Relaxed surfaces of MnTe (P63/mmc)

Miller indices refer to the conventional cell with roughly a = 4.2 Å, c = 6.8 Å. A slab's termination, or an adsorbate's site, needn't be the most stable one. Unless it was free, the lattice is the bulk crystal's, which may come from another functional.

A (10-11) slab (20 Mn and 20 Te atoms), relaxed in r2SCAN+rVV10:
40
Lattice="4.1083 0 0 0 14.9531 0 0 0 29.926" pbc="T T F"
Te 2.054 5.026 8.252
Te 0 12.174 8.351
Te 2.054 1.212 8.552
Mn 0 3.263 8.851
Te 0 8.422 8.902
Mn 2.054 10.231 9.035
Mn 0 14.679 9.287
Mn 0 5.902 10.048
Mn 2.054 12.847 10.296
Mn 2.054 1.247 11.532
Te 0 3.237 11.601
Mn 0 8.567 11.729
Te 2.054 10.618 11.812
Te 0 14.158 11.992
Te 2.054 6.635 12.064
Mn 2.054 4.14 13.374
Mn 0 11.519 13.568
Te 2.054 1.459 14.608
Te 0 8.962 14.715
Mn 2.054 6.982 14.963
Mn 0 14.459 14.963
Te 0 5.002 15.211
Te 2.054 12.506 15.318
Mn 0 2.446 16.358
Mn 2.054 9.825 16.552
Te 2.054 7.33 17.862
Te 0 14.759 17.934
Te 2.054 3.346 18.114
Mn 0 5.398 18.197
Te 0 10.728 18.325
Mn 2.054 12.717 18.394
Mn 2.054 1.117 19.63
Mn 0 8.062 19.878
Mn 0 14.238 20.639
Mn 2.054 3.734 20.891
Te 0 5.543 21.024
Mn 0 10.701 21.075
Te 2.054 12.752 21.374
Te 0 1.79 21.575
Te 2.054 8.939 21.674

A (10-11) slab (10 Mn and 10 Te atoms), relaxed in r2SCAN+rVV10 with the first 8 atoms held:
20
Lattice="4.1083 0 0 2.0541 7.4766 0 0 0 28.6222" pbc="T T F"
Mn 4.108 2.397 12.095
Te 2.054 7.299 13.398
Mn 4.108 5.289 13.659
Te 2.054 3.279 13.92
Mn 2.054 0.704 15.224
Te 4.108 5.606 16.528
Mn 2.054 3.596 16.788
Te 4.108 1.586 17.049
Te 4.112 2.941 7.067
Te 2.053 6.655 7.567
Mn 2.055 1.094 7.653
Mn 2.056 4.005 8.808
Mn 2.054 6.898 10.344
Te 2.054 1.483 10.41
Te 4.108 4.931 10.793
Mn 2.054 6.516 18.276
Mn 4.108 4.431 19.138
Mn 4.108 1.469 19.839
Te 4.108 6.985 20.242
Te 2.054 3.341 20.481

A (11-22) slab (14 Mn and 14 Te atoms, net moment 0.8 μB), relaxed in r2SCAN+rVV10 with the first 12 atoms held:
28
Lattice="7.1157 0 0 0 7.7536 0 0 0 25.6036" pbc="T T F"
Te 1.186 3.094 10.624
Te 2.372 6.971 10.624
Mn 0 0.612 11.495
Mn 3.558 4.488 11.495
Te 4.744 2.006 12.366
Te 5.93 5.883 12.366
Mn 0 3.4 13.237
Mn 3.558 7.277 13.237
Te 1.186 0.917 14.108
Te 2.372 4.794 14.108
Mn 3.558 2.312 14.979
Mn 0 6.188 14.979
Te 0.798 4.778 6.946
Te 2.792 0.917 6.985
Mn 0.725 2.303 8.014
Mn 2.844 6.172 8.006
Te 6.131 0.328 8.882
Te 4.564 4.208 8.883
Mn 6.987 5.421 9.425
Mn 3.717 1.557 9.473
Te 4.473 7.507 15.949
Te 5.845 3.721 15.988
Mn 1.298 3.172 16.148
Mn 6.737 1.157 16.422
Mn 2.715 5.478 16.757
Mn 2.499 0.936 17.418
Te 0.652 6.855 17.878
Te 2.65 3.345 18.412

A (10-10) slab (8 Mn and 8 Te atoms), relaxed in r2SCAN+rVV10:
16
Lattice="4.1083 0 0 0 6.5758 0 0 0 27.3255" pbc="T T F"
Te 0 4.932 7.094
Mn 2.054 3.491 8.428
Mn 2.054 6.373 8.428
Te 0 1.644 9.384
Te 2.054 4.932 10.817
Mn 0 0.058 11.858
Mn 0 3.23 11.858
Te 2.054 1.644 13.069
Te 0 4.932 14.257
Mn 2.054 3.346 15.467
Mn 2.054 6.518 15.467
Te 0 1.644 16.508
Te 2.054 4.932 17.942
Mn 0 0.203 18.898
Mn 0 3.085 18.898
Te 2.054 1.644 20.232

A (20-23) slab (32 Mn and 32 Te atoms), relaxed in r2SCAN+rVV10 with the first 22 atoms held:
64
Lattice="8.2165 0 0 2.0541 16.9378 0 0 0 25.3302" pbc="T T F"
Te 4.108 11.925 10.708
Te 8.217 11.925 10.708
Mn 4.108 5.106 11.284
Mn 8.217 5.106 11.284
Te 2.054 15.225 11.859
Te 6.162 15.225 11.859
Mn 2.054 0.311 11.974
Mn 6.162 0.311 11.974
Te 4.108 2.335 12.09
Te 8.217 2.335 12.09
Mn 2.054 12.454 12.665
Mn 6.162 12.454 12.665
Te 2.054 5.635 13.241
Te 6.162 5.635 13.241
Mn 4.108 7.659 13.356
Mn 8.217 7.659 13.356
Te 2.054 9.683 13.471
Te 6.162 9.683 13.471
Mn 2.054 2.864 14.046
Mn 6.162 2.864 14.046
Te 4.108 12.983 14.622
Te 8.217 12.983 14.622
Te 6.162 13.774 7.535
Te 6.163 9.779 7.594
Te 2.054 9.914 7.597
Te 2.055 13.913 7.796
Mn 4.149 11.8 7.941
Mn 8.176 11.8 7.941
Mn 2.052 7.431 8.776
Mn 6.165 7.376 8.817
Te 2.169 0.644 8.99
Te 6.045 0.641 8.996
Te 2.03 4.649 9.14
Te 6.187 4.621 9.147
Mn 8.219 2.485 9.337
Mn 2.054 16.145 9.255
Mn 4.098 2.72 9.379
Mn 4.451 14.519 9.586
Mn 7.874 14.521 9.585
Mn 2.055 9.984 10.424
Mn 6.162 9.964 10.403
Te 4.097 7.891 10.545
Te 8.229 7.898 10.55
Te 2.065 0.079 14.786
Te 6.15 0.072 14.78
Mn 2.055 14.943 14.927
Mn 6.162 14.924 14.906
Mn 3.765 10.388 15.744
Mn 8.559 10.387 15.745
Mn 2.065 5.25 15.951
Mn 6.16 5.485 15.993
Mn 6.162 8.763 16.075
Te 4.133 3.321 16.19
Te 8.192 3.349 16.183
Te 3.993 7.325 16.341
Te 8.334 7.329 16.334
Mn 8.213 0.593 16.513
Mn 4.11 0.538 16.554
Mn 4.067 13.108 17.39
Mn 8.257 13.107 17.389
Te 6.162 10.995 17.534
Te 6.162 14.994 17.733
Te 2.054 15.128 17.736
Te 2.054 11.133 17.796
